Relaxed point defects in KTe2MgLi (P3m1)

Each is one defect in a periodic cell, named by the atoms that it adds and removes. Nearby atoms may have rearranged, and its site needn't be the most stable one. Unless it was free, the lattice is the bulk crystal's, which may come from another functional.

One Te vacancy (K10Li10Mg10Te19, charge -2, atomic moments summing to 0.5 μB), relaxed in r2SCAN:
49
Lattice="-7.0037 -4.0436 -8.3643 -11.6728 4.0436 0 4.6691 8.0871 -8.3643" pbc="T T T"
K -2.373 4.023 -16.605
Te -4.68 2.694 -14.367
Te -11.681 6.731 -14.42
Te -6.983 6.73 -14.351
Li -13.969 5.418 -13.627
Li -9.375 5.444 -13.631
Li -4.604 5.42 -13.581
Mg -14.043 2.724 -11.623
Mg -4.66 2.716 -11.611
Mg -9.349 2.763 -11.62
Mg 1.776 6.4 -11.645
Mg -7 6.721 -11.592
Mg -11.656 7.413 -11.602
Mg -1.638 6.367 -11.438
Te -11.678 1.364 -10.669
Te -7.02 1.354 -10.67
Te -14.03 5.383 -10.688
Te -9.375 5.428 -10.673
Te -4.689 5.374 -10.654
Te -7.045 9.432 -10.684
K -11.668 4.074 -8.252
K -2.349 4.052 -8.276
K -9.354 8.107 -8.27
K -4.65 8.076 -8.282
K -0.007 8.096 -8.257
K -9.298 -0.05 -8.176
K -13.977 -0.043 -8.243
K -4.67 0.012 -8.229
K -7.013 4.064 -8.241
Te -13.982 2.709 -6.089
Te -9.338 2.672 -5.999
Te -4.677 2.698 -6.002
Te -0.009 2.705 -6.011
Te -7.015 6.742 -6.008
Te -2.338 6.759 -5.997
Te -6.931 -1.388 -5.921
Li -16.27 1.32 -5.637
Li -2.344 1.298 -5.273
Li -11.722 1.361 -5.265
Li -9.349 5.369 -5.303
Li -4.673 5.394 -5.304
Li -0.009 5.403 -5.304
Li -6.996 1.283 -5.228
Mg -0.042 2.692 -3.263
Mg -9.348 2.635 -3.24
Mg -4.673 2.675 -3.249
Te -2.335 1.343 -2.319
Te -6.995 1.367 -2.3
Te -9.368 5.379 -2.313

One Te vacancy (K10Li10Mg10Te19, charge -1, atomic moments summing to 0.3 μB), relaxed in r2SCAN:
49
Lattice="-7.0037 -4.0436 -8.3643 -11.6728 4.0436 0 4.6691 8.0871 -8.3643" pbc="T T T"
K -2.378 4.04 -16.605
Te -4.682 2.688 -14.369
Te -11.655 6.747 -14.44
Te -6.997 6.738 -14.349
Li -9.35 5.406 -13.662
Li -13.949 5.457 -13.651
Li -4.649 5.4 -13.619
Mg -11.363 7.309 -11.691
Mg -9.754 10.166 -11.671
Mg -9.334 2.72 -11.617
Mg -4.644 2.687 -11.623
Mg -13.987 2.801 -11.619
Mg -6.987 6.731 -11.603
Mg -2.03 6.604 -11.504
Te -7.016 1.313 -10.664
Te -11.672 1.359 -10.662
Te -9.327 5.395 -10.657
Te -4.667 5.365 -10.663
Te -13.896 5.529 -10.706
Te -7.028 9.427 -10.659
K -4.652 8.074 -8.254
K -13.977 -0.013 -8.241
K -9.337 -0.043 -8.198
K -4.65 0.042 -8.224
K -11.678 4.062 -8.222
K -7.009 4.054 -8.211
K -2.354 4.07 -8.22
K -9.322 8.069 -8.203
K -0.039 8.094 -8.222
Te -6.996 -1.348 -5.959
Te -14.023 2.669 -6.04
Te -9.351 2.704 -5.995
Te -4.679 2.7 -5.993
Te -0.034 2.684 -5.999
Te -2.337 6.744 -5.989
Te -6.995 6.77 -5.991
Li -16.356 1.338 -5.613
Li -7.02 1.335 -5.262
Li -2.372 1.263 -5.265
Li -11.694 1.363 -5.283
Li -9.337 5.413 -5.296
Li -4.678 5.393 -5.297
Li -0.005 5.379 -5.296
Mg -0.086 2.629 -3.257
Mg -9.357 2.711 -3.251
Mg -4.667 2.67 -3.25
Te -2.407 1.204 -2.329
Te -7.028 1.395 -2.306
Te -9.338 5.438 -2.302

One interstitial Te atom (K10Li10Mg10Te21, charge -2), loosely relaxed in r2SCAN:
51
Lattice="-7.0037 -4.0436 -8.3643 -11.6728 4.0436 0 4.6691 8.0871 -8.3643" pbc="T T T"
K -2.364 4.024 -16.336
Te -11.384 6.583 -14.554
Te -4.976 2.506 -14.5
Te -6.927 6.758 -14.339
Li -9.203 5.311 -13.725
Li -4.559 5.336 -13.676
Li -0.082 5.333 -13.688
Li -14.023 5.492 -13.672
Te -2.34 4.044 -12.406
Mg -9.332 2.69 -11.674
Mg -4.617 2.734 -11.695
Mg -2.294 6.674 -11.717
Mg -11.738 6.771 -11.719
Mg -14.028 2.57 -11.588
Mg -7.101 6.798 -11.595
Te -11.63 1.28 -10.69
Te -6.995 1.368 -10.684
Te -9.424 5.374 -10.693
Te -6.952 9.495 -10.641
Te -13.998 5.036 -10.468
Te -4.963 5.545 -10.46
Te 0.316 5.584 -10.493
K -2.289 4.053 -8.459
K -13.922 0.015 -8.239
K -4.645 0.003 -8.222
K -9.353 0.066 -8.245
K -11.668 3.985 -8.201
K -7.054 4.047 -8.202
K -9.313 8.013 -8.229
K -4.683 8.063 -8.219
K -0.041 8.144 -8.216
Te -6.996 -1.014 -6.183
Te -4.603 2.755 -6.061
Te -0.026 2.63 -6.022
Te -14.006 2.678 -5.976
Te -9.361 2.745 -6.002
Te -7.032 6.735 -5.956
Te -2.377 6.68 -6.038
Li -6.973 1.511 -5.366
Li -0.147 5.279 -5.352
Li -2.333 1.329 -5.345
Li -11.665 1.356 -5.285
Li -9.363 5.403 -5.286
Li -4.693 5.406 -5.338
Mg -9.307 2.667 -3.267
Mg -4.619 2.667 -3.327
Mg 0.025 2.72 -3.28
Mg -13.89 2.793 -3.233
Te -6.957 1.344 -2.354
Te -2.281 1.431 -2.284
Te -9.382 5.317 -2.262

One interstitial Te atom (K10Li10Mg10Te21, charge -1, atomic moments summing to 0.6 μB), loosely relaxed in r2SCAN:
51
Lattice="-7.0037 -4.0436 -8.3643 -11.6728 4.0436 0 4.6691 8.0871 -8.3643" pbc="T T T"
K -2.297 4.07 -16.451
Te -11.394 6.57 -14.553
Te -4.755 2.639 -14.403
Te -6.959 6.775 -14.348
Li -0.088 5.342 -13.753
Li -9.198 5.305 -13.725
Li -13.917 5.364 -13.677
Li -4.617 5.485 -13.659
Te -2.354 4.033 -12.496
Mg -9.316 2.684 -11.667
Mg -11.743 6.638 -11.747
Mg -2.427 6.743 -11.742
Mg -14.012 2.553 -11.605
Mg -7.122 6.804 -11.605
Mg -4.591 2.735 -11.527
Te -11.622 1.284 -10.7
Te -6.975 1.354 -10.672
Te -9.411 5.366 -10.679
Te -7.022 9.49 -10.643
Te -13.979 5.05 -10.472
Te 0.126 5.477 -10.548
Te -4.95 5.552 -10.471
K -13.925 0.02 -8.25
K -9.383 0.069 -8.251
K -2.309 4.034 -8.348
K -4.649 -0.002 -8.223
K -11.663 3.997 -8.18
K -7.06 4.035 -8.191
K -9.306 8.037 -8.221
K -4.659 8.051 -8.224
K -0.009 8.145 -8.222
Te -7.025 -1.012 -6.181
Te -4.61 2.741 -6.062
Te -14.034 2.683 -5.994
Te -9.38 2.741 -5.991
Te 0.008 2.687 -6.014
Te -7.004 6.707 -5.978
Te -2.289 6.681 -6.034
Li -2.32 1.342 -5.353
Li -6.99 1.526 -5.366
Li -11.693 1.372 -5.29
Li -0.031 5.334 -5.27
Li -9.352 5.4 -5.291
Li -4.64 5.397 -5.35
Mg -13.994 2.74 -3.265
Mg -9.35 2.672 -3.263
Mg -4.631 2.665 -3.33
Mg 0.019 2.695 -3.273
Te -6.986 1.351 -2.347
Te -2.307 1.378 -2.293
Te -9.374 5.33 -2.268

One interstitial K atom (K11Li10Mg10Te20, charge +1), loosely relaxed in r2SCAN:
51
Lattice="-7.0037 -4.0436 -8.3643 -11.6728 4.0436 0 4.6691 8.0871 -8.3643" pbc="T T T"
K -2.335 4.05 -16.617
Te -4.755 2.648 -14.35
Te -11.591 6.69 -14.359
Te -7.059 6.784 -14.382
Li -14.007 5.197 -13.752
Li -4.818 5.487 -13.753
Li -9.266 5.327 -13.694
K -2.327 4.042 -12.706
Mg -14.012 2.649 -11.664
Mg -9.361 2.656 -11.654
Mg -4.875 2.564 -11.575
Mg -11.452 6.611 -11.581
Mg -6.983 6.776 -11.649
Mg -2.316 6.985 -11.58
Te -11.68 1.361 -10.657
Te -13.997 5.361 -10.69
Te -4.67 5.397 -10.676
Te 0.035 5.394 -10.683
Te -7.092 1.268 -10.605
Te -9.22 5.325 -10.613
Te -6.997 9.442 -10.643
K -9.388 0.008 -8.191
K -4.642 0.014 -8.211
K -14.002 0.071 -8.214
K -11.633 4.044 -8.222
K -6.971 3.985 -8.191
K -2.322 4.028 -8.208
K -9.335 8.061 -8.209
K -4.669 8.061 -8.215
K -0.015 8.094 -8.212
Te -6.997 -1.245 -5.995
Te -9.34 2.698 -5.998
Te -4.641 2.695 -6.003
Te 0.006 2.677 -6.016
Te -13.94 2.75 -6.024
Te -7.002 6.659 -6.039
Te -2.341 6.723 -6.018
Li -16.171 1.443 -5.392
Li -11.655 1.374 -5.315
Li -2.325 1.369 -5.322
Li -6.994 1.459 -5.319
Li -0.082 5.323 -5.329
Li -9.35 5.378 -5.329
Li -4.66 5.374 -5.328
Mg -0.011 2.643 -3.287
Mg -13.972 2.717 -3.288
Mg -9.358 2.73 -3.274
Mg -4.632 2.726 -3.276
Te -2.34 1.339 -2.277
Te -9.348 5.406 -2.282
Te -6.997 1.466 -2.233

One interstitial Mg atom (K10Li10Mg11Te20, charge +2), relaxed in r2SCAN:
51
Lattice="-7.0037 -4.0436 -8.3643 -11.6728 4.0436 0 4.6691 8.0871 -8.3643" pbc="T T T"
Te -7.11 6.778 -14.386
Te -4.569 2.757 -14.294
Te -11.782 6.814 -14.279
Li -14.006 5.162 -13.695
Li -4.88 5.502 -13.693
Li 0.198 5.518 -13.674
Li -9.312 5.348 -13.623
Mg -2.347 4.04 -13.059
Mg -13.996 2.648 -11.683
Mg -6.995 6.773 -11.654
Mg -9.364 2.663 -11.646
Mg -4.818 2.59 -11.526
Mg -11.516 6.664 -11.513
Mg -2.32 6.911 -11.511
Te -11.682 1.365 -10.657
Te -4.602 5.346 -10.734
Te -14 5.448 -10.744
Te -0.034 5.368 -10.71
Te -7.066 1.282 -10.621
Te -9.247 5.352 -10.626
Te -7.001 9.428 -10.649
K -9.397 -0.022 -8.202
K -4.652 -0.014 -8.212
K -14.026 0.084 -8.227
K -11.614 4.047 -8.207
K -6.98 3.969 -8.192
K -2.335 4.031 -8.179
K -9.305 8.076 -8.209
K -4.673 8.078 -8.208
K 0.007 8.112 -8.212
Te -6.983 6.66 -6.052
Te -9.318 2.646 -6
Te -4.664 2.654 -6.001
Te 0.04 2.723 -6.027
Te -13.941 2.754 -6.03
Te -2.32 6.759 -6.019
Te -7.01 -1.475 -5.912
Li -11.659 1.37 -5.326
Li -2.307 1.388 -5.334
Li -9.333 5.358 -5.348
Li -4.643 5.355 -5.336
Li -0.064 5.354 -5.269
Li -6.992 1.418 -5.247
Mg 0.003 2.648 -3.3
Mg -13.968 2.722 -3.3
Mg -9.354 2.717 -3.28
Mg -4.639 2.723 -3.275
Te -2.34 1.338 -2.29
Te -9.328 5.409 -2.308
Te -7.002 1.432 -2.237
K -11.659 4.059 -0.019

One interstitial Mg atom (K10Li10Mg11Te20, charge +1, atomic moments summing to 0.3 μB), relaxed in r2SCAN:
51
Lattice="-7.0037 -4.0436 -8.3643 -11.6728 4.0436 0 4.6691 8.0871 -8.3643" pbc="T T T"
Te -7.114 6.781 -14.37
Te -4.595 2.744 -14.344
Te -11.747 6.791 -14.338
Li -14.006 5.166 -13.621
Li -9.361 5.368 -13.625
Li -4.882 5.51 -13.624
Li 0.194 5.509 -13.609
Mg -2.34 4.049 -13.21
Mg -13.983 2.599 -11.637
Mg -9.341 2.68 -11.645
Mg -7.083 6.776 -11.621
Mg -4.646 2.694 -11.53
Mg -2.33 6.73 -11.519
Mg -11.704 6.751 -11.524
Te -11.643 1.316 -10.661
Te -6.991 1.344 -10.663
Te -9.374 5.381 -10.657
Te -6.986 9.442 -10.651
Te -14.002 5.275 -10.636
Te -4.756 5.437 -10.648
Te 0.087 5.443 -10.616
K -9.368 -0.012 -8.212
K -4.645 -0.038 -8.216
K -14.019 0.06 -8.232
K -11.64 4.03 -8.206
K -7.009 4.008 -8.218
K -2.331 4.04 -8.236
K -9.29 8.072 -8.214
K -4.682 8.069 -8.207
K 0.011 8.13 -8.215
Te -7.012 -1.427 -5.966
Te -9.316 2.648 -6.008
Te -4.667 2.657 -6.03
Te 0.04 2.732 -6.034
Te -13.943 2.751 -6
Te -6.985 6.655 -6.017
Te -2.317 6.755 -6.018
Li -11.657 1.367 -5.309
Li -6.986 1.368 -5.269
Li -2.302 1.397 -5.34
Li -4.633 5.35 -5.335
Li -9.34 5.353 -5.339
Li -0.014 5.392 -5.284
Mg -9.325 2.678 -3.283
Mg -4.651 2.688 -3.297
Mg 0.029 2.704 -3.306
Mg -13.942 2.753 -3.257
Te -6.991 1.347 -2.283
Te -2.309 1.39 -2.307
Te -9.337 5.369 -2.314
K -11.67 4.055 -0.036

Te in place of one K atom (K9Li10Mg10Te21, charge +1), loosely relaxed in r2SCAN:
50
Lattice="-7.0037 -4.0436 -8.3643 -11.6728 4.0436 0 4.6691 8.0871 -8.3643" pbc="T T T"
Te -3.429 4.652 -15.875
Te -4.498 2.554 -14.362
Te -7.07 6.761 -14.377
Te -11.666 6.747 -14.349
Li -13.802 5.269 -13.658
Li -9.378 5.391 -13.685
Li -11.486 9.342 -13.655
Li -4.868 5.495 -13.571
Mg -13.983 2.629 -11.686
Mg -9.347 2.694 -11.686
Mg -11.622 6.721 -11.644
Mg -7.077 6.792 -11.648
Mg -4.582 2.699 -11.515
Mg -2.305 6.658 -11.525
Te -6.953 1.352 -10.752
Te -11.64 1.309 -10.697
Te -13.954 5.357 -10.677
Te -9.318 5.353 -10.657
Te -4.673 5.39 -10.702
Te 0.049 5.386 -10.653
Te -7 9.433 -10.663
K -4.58 -0.071 -8.316
K -9.246 8.019 -8.297
K -14.076 -0.008 -8.24
K -9.385 0 -8.233
K -11.644 4.029 -8.232
K -6.996 4.003 -8.231
K -2.301 4.025 -8.223
K -0.011 8.128 -8.234
K -4.692 8.18 -8.234
Te -4.648 2.603 -6.058
Te 0.092 2.744 -6.056
Te -6.953 6.69 -6.056
Te -2.347 6.749 -6.065
Te -6.833 -1.432 -6.02
Te -13.967 2.707 -6.028
Te -9.347 2.682 -6.031
Li -2.249 1.349 -5.413
Li -4.645 5.339 -5.375
Li -11.67 1.346 -5.308
Li -7.042 1.534 -5.282
Li -9.279 5.378 -5.337
Li -0.168 5.353 -5.3
Mg -13.942 2.7 -3.293
Mg -9.382 2.698 -3.283
Mg -4.635 2.679 -3.321
Mg 0.106 2.668 -3.318
Te -6.988 1.295 -2.402
Te -2.273 1.37 -2.408
Te -9.292 5.37 -2.335

Te in place of one K atom (K9Li10Mg10Te21, charge +3), loosely relaxed in r2SCAN:
50
Lattice="-7.0037 -4.0436 -8.3643 -11.6728 4.0436 0 4.6691 8.0871 -8.3643" pbc="T T T"
Te -2.346 4.074 -15.578
Te -4.554 2.757 -14.495
Te -11.816 6.844 -14.473
Te -7.043 6.833 -14.411
Li -14.01 5.147 -13.572
Li -8.964 5.204 -13.589
Li -4.889 5.504 -13.565
Li 0.186 5.547 -13.525
Mg -14.029 2.574 -11.668
Mg -9.416 2.711 -11.693
Mg -4.63 2.724 -11.552
Mg -7.063 6.889 -11.648
Mg -2.352 6.714 -11.52
Mg -11.757 6.802 -11.536
Te -6.989 1.399 -10.809
Te -9.403 5.443 -10.818
Te -11.664 1.333 -10.707
Te -14.016 5.366 -10.743
Te -4.714 5.409 -10.743
Te 0.001 5.428 -10.696
Te -7.017 9.484 -10.561
K -4.601 0.013 -8.281
K -13.963 0.09 -8.297
K -9.375 0.081 -8.31
K -9.32 7.993 -8.289
K -4.709 8.035 -8.299
K -0.04 8.176 -8.313
K -11.651 4.036 -8.231
K -7.022 4 -8.245
K -2.324 4.018 -8.233
Te -7.032 -1.46 -6.101
Te -2.37 6.779 -6.099
Te -13.972 2.743 -5.989
Te -9.355 2.656 -5.997
Te -4.608 2.651 -6.026
Te 0.069 2.708 -6.021
Te -7 6.674 -6.046
Li -11.686 1.41 -5.297
Li -2.266 1.373 -5.312
Li -4.679 5.345 -5.348
Li -9.319 5.354 -5.315
Li -6.979 1.872 -5.152
Li -0.42 5.177 -5.214
Mg 0.063 2.65 -3.258
Mg -4.549 2.667 -3.273
Mg -9.408 2.713 -3.237
Mg -13.917 2.789 -3.237
Te -6.997 1.333 -2.399
Te -2.256 1.373 -2.208
Te -9.336 5.369 -2.236

Te in place of one K atom (K9Li10Mg10Te21, charge -1), relaxed in r2SCAN:
50
Lattice="-7.0037 -4.0436 -8.3643 -11.6728 4.0436 0 4.6691 8.0871 -8.3643" pbc="T T T"
Te -11.638 6.685 -14.35
Te -6.96 6.72 -14.378
Te -4.661 2.608 -14.268
Li -4.552 5.334 -14.133
Li -13.98 5.412 -13.746
Li -9.299 5.38 -13.696
Li -11.611 9.317 -13.732
Mg -13.967 2.702 -11.688
Mg -9.292 2.679 -11.672
Mg -6.925 6.687 -11.651
Mg -4.667 2.665 -11.588
Mg -11.645 6.643 -11.646
Mg -2.343 6.613 -11.54
Te -11.657 1.339 -10.722
Te -6.996 9.359 -10.674
Te -7.017 1.353 -10.602
Te -9.293 5.35 -10.649
Te -4.642 5.337 -10.557
Te 0.015 5.273 -10.631
Te -13.979 5.352 -10.615
Te -7.934 -2.528 -8.453
K -4.706 -0.125 -8.273
K -14.041 -0.092 -8.233
K -9.503 0.326 -8.184
K -6.997 4.038 -8.193
K -11.644 4.101 -8.165
K -4.66 8.119 -8.216
K 0.199 8.061 -8.209
K -2.253 3.985 -8.146
K -9.322 8.097 -8.148
Te -13.966 2.6 -6.089
Te -4.664 2.663 -6.057
Te -6.947 6.742 -6.05
Te -2.27 6.729 -6.041
Te -6.819 -1.292 -5.897
Te -9.333 2.77 -5.947
Te 0.018 2.663 -5.814
Li -2.309 1.265 -5.426
Li -4.616 5.388 -5.388
Li -11.627 1.31 -5.285
Li -7.033 1.403 -5.31
Li 0.036 5.345 -5.218
Li -9.285 5.445 -5.225
Mg -13.998 2.472 -3.352
Mg -4.768 2.705 -3.333
Mg -9.368 2.693 -3.211
Mg -0.011 2.568 -2.952
Te -2.539 1.125 -2.598
Te -7.019 1.278 -2.317
Te -9.174 5.357 -2.331

Te in place of one K atom (K9Li10Mg10Te21, charge -3), loosely relaxed in r2SCAN:
50
Lattice="-7.0037 -4.0436 -8.3643 -11.6728 4.0436 0 4.6691 8.0871 -8.3643" pbc="T T T"
Te -6.976 6.575 -14.495
Te -4.7 2.613 -14.266
Te -11.58 6.832 -14.303
Li -13.935 5.567 -13.828
Li -9.358 5.342 -13.724
Li -4.545 5.284 -13.745
Li 0.057 5.475 -13.56
Mg -13.695 2.978 -11.811
Mg -6.951 6.318 -11.766
Mg -9.256 2.56 -11.66
Mg -4.636 2.577 -11.56
Mg -11.551 6.843 -11.605
Mg -2.333 6.8 -11.543
Te -7.07 8.797 -10.82
Te -11.63 1.449 -10.702
Te -9.36 5.222 -10.676
Te -6.97 1.234 -10.588
Te -4.594 5.239 -10.6
Te -13.856 5.518 -10.616
Te 0.064 5.462 -10.591
K 0.168 8.063 -8.279
K -4.699 8.269 -8.283
K -4.667 -0.175 -8.165
K -9.28 -0.11 -8.192
K -14.051 0.102 -8.209
K -7.16 4.032 -8.221
K -2.243 4.002 -8.155
K -9.327 8.132 -8.206
K -11.706 4.017 -8.09
Te -4.845 2.738 -6.18
Te -6.89 6.86 -6.172
Te -2.258 6.705 -6.049
Te -6.975 -1.333 -5.885
Te -0.004 2.607 -5.813
Te -13.954 2.743 -5.792
Te -9.467 2.728 -5.83
Li -4.629 5.425 -5.49
Li -7.196 1.342 -5.25
Li -11.707 1.153 -5.21
Li -2.517 1.44 -5.233
Li 0.048 5.256 -5.181
Li -9.193 5.476 -5.23
Mg -5.096 2.903 -3.436
Mg -0.019 2.227 -2.942
Mg -9.8 2.906 -2.941
Mg -13.649 2.951 -2.934
Te -2.916 1.696 -2.5
Te -8.806 5.722 -2.486
Te -7.232 1.439 -2.283
Te -11.717 4.062 -1.142

Te in place of one K atom (K9Li10Mg10Te21, charge -2, atomic moments summing to 0.6 μB), loosely relaxed in r2SCAN:
50
Lattice="-7.0037 -4.0436 -8.3643 -11.6728 4.0436 0 4.6691 8.0871 -8.3643" pbc="T T T"
Te -6.986 6.576 -14.533
Te -11.607 6.841 -14.259
Te -4.719 2.667 -14.247
Li -4.508 5.33 -13.862
Li -13.963 5.563 -13.806
Li -9.397 5.373 -13.742
Li 0.057 5.482 -13.593
Mg -6.939 6.102 -11.828
Mg -13.934 2.882 -11.702
Mg -9.382 2.609 -11.642
Mg -4.613 2.628 -11.559
Mg -11.568 6.818 -11.574
Mg -2.314 6.795 -11.582
Te -7.037 8.681 -11.075
Te -11.737 1.41 -10.648
Te -7.02 1.376 -10.592
Te -9.359 5.231 -10.63
Te -4.567 5.27 -10.585
Te -13.896 5.465 -10.584
Te 0.086 5.469 -10.617
Te -7.012 11.247 -9.244
K 0.119 8.037 -8.277
K -9.208 8.254 -8.257
K -4.801 8.311 -8.277
K -9.296 0.007 -8.15
K -14.133 0.09 -8.192
K -2.281 4.058 -8.167
K -4.633 -0.034 -8.137
K -11.678 4.055 -8.104
K -7.083 4.073 -8.144
Te -6.965 6.849 -6.069
Te -4.755 2.743 -6.048
Te 0.018 2.742 -5.977
Te -2.354 6.742 -6.021
Te -6.953 -1.283 -5.932
Te -13.938 2.767 -5.836
Te -9.422 2.76 -5.84
Li -11.686 1.192 -5.382
Li -4.7 5.435 -5.378
Li -7.115 1.397 -5.22
Li -2.386 1.444 -5.245
Li -0.012 5.405 -5.247
Li -9.289 5.49 -5.25
Mg -4.831 2.798 -3.302
Mg -0.009 2.702 -3.203
Mg -13.66 2.807 -3.002
Mg -9.712 2.796 -3.001
Te -2.514 1.616 -2.389
Te -9.181 5.666 -2.386
Te -7.116 1.421 -2.261

Te in place of one Li atom (K10Li9Mg10Te21, charge +3), loosely relaxed in r2SCAN:
50
Lattice="-7.0037 -4.0436 -8.3643 -11.6728 4.0436 0 4.6691 8.0871 -8.3643" pbc="T T T"
K -2.402 4.016 -16.664
Te -4.672 2.673 -14.425
Te -11.638 6.643 -14.396
Te -6.924 6.769 -14.386
Te -0.005 5.409 -13.7
Li -4.783 5.249 -13.615
Li -14.162 5.322 -13.624
Li -9.119 5.328 -13.629
Mg -4.705 2.644 -11.685
Mg -9.336 2.664 -11.694
Mg -14.002 2.668 -11.648
Mg -6.972 6.74 -11.643
Mg -11.654 6.583 -11.511
Mg -2.466 6.805 -11.497
Te -7.018 1.339 -10.709
Te -11.669 1.363 -10.686
Te -4.68 5.338 -10.682
Te -14.014 5.386 -10.685
Te -9.287 5.379 -10.703
Te 0.002 5.384 -10.593
Te -6.989 9.422 -10.65
K -13.89 -0.022 -8.311
K -9.396 0.097 -8.338
K -4.687 0.123 -8.325
K -11.569 4.065 -8.33
K -4.693 7.966 -8.295
K -7.02 4.03 -8.204
K -2.396 4.01 -8.176
K -9.294 8.009 -8.179
K 0 8.142 -8.201
Te -2.359 6.777 -6.063
Te -7.106 -1.271 -6.025
Te -0.017 2.616 -6.044
Te -9.382 2.681 -5.997
Te -4.705 2.688 -6.004
Te -13.906 2.77 -6.005
Te -6.965 6.753 -6.014
Li -0.026 5.369 -5.372
Li -9.31 5.408 -5.319
Li -4.663 5.4 -5.328
Li -11.549 1.252 -5.214
Li -7.006 1.533 -5.223
Li -2.383 1.538 -5.234
Mg -4.681 2.73 -3.276
Mg 0.042 2.701 -3.301
Mg -9.351 2.751 -3.254
Mg -13.888 2.781 -3.12
Te -7.02 1.365 -2.294
Te -2.334 1.389 -2.298
Te -9.33 5.406 -2.245

Te in place of one Li atom (K10Li9Mg10Te21, charge -1), loosely relaxed in r2SCAN:
50
Lattice="-7.0037 -4.0436 -8.3643 -11.6728 4.0436 0 4.6691 8.0871 -8.3643" pbc="T T T"
K -13.75 8.092 -16.27
Te -7.007 6.771 -14.414
Te -4.726 2.756 -14.338
Te -11.955 5.844 -14.315
Te -10.893 8.473 -14.107
Li -9.334 5.415 -13.721
Li -4.693 5.472 -13.704
Li -14.376 5.235 -13.516
Mg -11.662 6.995 -11.772
Mg -9.314 2.782 -11.676
Mg -2.224 6.709 -11.727
Mg -7.015 6.787 -11.687
Mg -14.016 2.74 -11.623
Mg -4.713 2.712 -11.603
Te -11.642 1.42 -10.712
Te -4.675 5.388 -10.727
Te -9.345 5.488 -10.705
Te -7.039 9.461 -10.668
Te -7.029 1.369 -10.625
Te -14.06 5.436 -10.621
Te -0.058 5.481 -10.361
K -13.811 0.02 -8.435
K -4.621 7.876 -8.421
K -11.613 4.184 -8.272
K -9.384 0.065 -8.224
K -2.359 4.012 -8.173
K -7.028 4.058 -8.239
K -9.309 8.148 -8.178
K -0.002 8.167 -8.17
K -4.659 -0.101 -8.069
Te -7.167 -1.179 -6.029
Te -4.7 2.748 -6.007
Te -9.37 2.766 -6.024
Te 0.021 2.755 -5.964
Te -13.792 2.992 -5.978
Te -7.064 6.667 -5.996
Te -2.296 6.7 -6.03
Li -11.674 1.388 -5.318
Li -7.064 1.426 -5.324
Li -9.384 5.396 -5.276
Li -4.662 5.436 -5.322
Li -0.003 5.413 -5.305
Li -2.342 1.531 -5.224
Mg -14.141 2.661 -3.284
Mg -9.374 2.718 -3.288
Mg -4.669 2.721 -3.28
Mg -0.02 2.708 -3.227
Te -7.015 1.372 -2.338
Te -2.354 1.381 -2.256
Te -9.342 5.413 -2.276

Te in place of one Li atom (K10Li9Mg10Te21, charge +2, atomic moments summing to 0.6 μB), relaxed in r2SCAN:
50
Lattice="-7.0037 -4.0436 -8.3643 -11.6728 4.0436 0 4.6691 8.0871 -8.3643" pbc="T T T"
K -2.393 4.025 -16.647
Te -4.664 2.685 -14.393
Te -11.644 6.559 -14.385
Te -6.948 6.76 -14.377
Li -14.136 5.327 -13.623
Li -9.152 5.33 -13.624
Li -4.768 5.279 -13.608
Mg -9.338 2.68 -11.672
Mg -4.688 2.659 -11.656
Mg -14.003 2.682 -11.648
Mg -6.973 6.741 -11.63
Mg -11.658 6.726 -11.53
Mg -2.343 6.74 -11.513
Te -7.014 1.339 -10.689
Te -11.675 1.361 -10.682
Te -14.003 5.39 -10.68
Te -9.301 5.395 -10.698
Te -4.667 5.352 -10.677
Te -7.004 9.428 -10.651
Te 0.002 5.384 -10.505
K -13.921 -0.02 -8.287
K -9.411 0.078 -8.325
K -4.677 0.09 -8.299
K -11.574 4.088 -8.324
K -4.683 7.969 -8.301
K -7.016 4.032 -8.212
K -2.36 4.023 -8.183
K -9.322 8.046 -8.182
K 0.002 8.111 -8.193
Te -7.172 -1.222 -6.006
Te -0.011 2.641 -6.019
Te -9.373 2.684 -5.996
Te -4.69 2.69 -6.001
Te -13.828 2.8 -5.996
Te -6.981 6.745 -6.014
Te -2.358 6.763 -6.036
Te -16.346 1.366 -5.731
Li -0.015 5.376 -5.359
Li -9.322 5.402 -5.316
Li -4.668 5.397 -5.327
Li -11.559 1.259 -5.214
Li -7.001 1.516 -5.221
Li -2.369 1.508 -5.235
Mg -9.351 2.727 -3.25
Mg -4.679 2.714 -3.267
Mg 0.024 2.69 -3.284
Mg -14.005 2.707 -3.141
Te -7.014 1.355 -2.292
Te -2.343 1.364 -2.297
Te -9.326 5.4 -2.262

Te in place of one Mg atom (K10Li10Mg9Te21, charge +2), loosely relaxed in r2SCAN:
50
Lattice="-7.0037 -4.0436 -8.3643 -11.6728 4.0436 0 4.6691 8.0871 -8.3643" pbc="T T T"
K -13.999 8.015 -16.605
Te -4.645 2.685 -14.401
Te -11.67 6.742 -14.41
Te -7.001 6.764 -14.419
Li -9.325 5.368 -13.752
Li -4.847 5.288 -13.673
Li -13.994 5.358 -13.714
Li -11.494 9.339 -13.661
Mg -4.661 2.528 -11.694
Mg -9.321 2.684 -11.677
Mg -11.661 6.572 -11.704
Mg -7.135 6.81 -11.712
Mg -14.004 2.671 -11.64
Te -2.34 6.727 -11.485
Te -11.661 1.365 -10.661
Te -4.867 5.276 -10.67
Te 0.182 5.256 -10.651
Te -13.991 5.375 -10.666
Te -9.319 5.377 -10.665
Te -6.999 1.351 -10.634
Te -7.016 9.428 -10.647
K -9.401 0.069 -8.254
K -13.995 0.091 -8.189
K -4.597 0.051 -8.25
K -7.06 4.018 -8.158
K -2.317 3.989 -8.179
K -11.662 4.069 -8.211
K -4.705 8.078 -8.182
K 0.026 8.087 -8.197
K -9.289 8.016 -8.15
Te -14.019 2.746 -6.003
Te -9.367 2.686 -5.997
Te -4.666 2.678 -6.014
Te 0.015 2.697 -5.988
Te -6.992 6.711 -5.994
Te -2.324 6.731 -6.047
Te -7 -1.348 -5.859
Li -11.695 1.358 -5.354
Li -0.006 5.386 -5.355
Li -2.309 1.386 -5.328
Li -7.014 1.551 -5.279
Li -9.335 5.406 -5.314
Li -4.66 5.4 -5.34
Mg 0.017 2.713 -3.266
Mg -13.898 2.793 -3.299
Mg -9.466 2.78 -3.292
Mg -4.54 2.776 -3.306
Te -7.004 1.554 -2.268
Te -9.343 5.405 -2.25
Te -2.314 1.369 -2.248
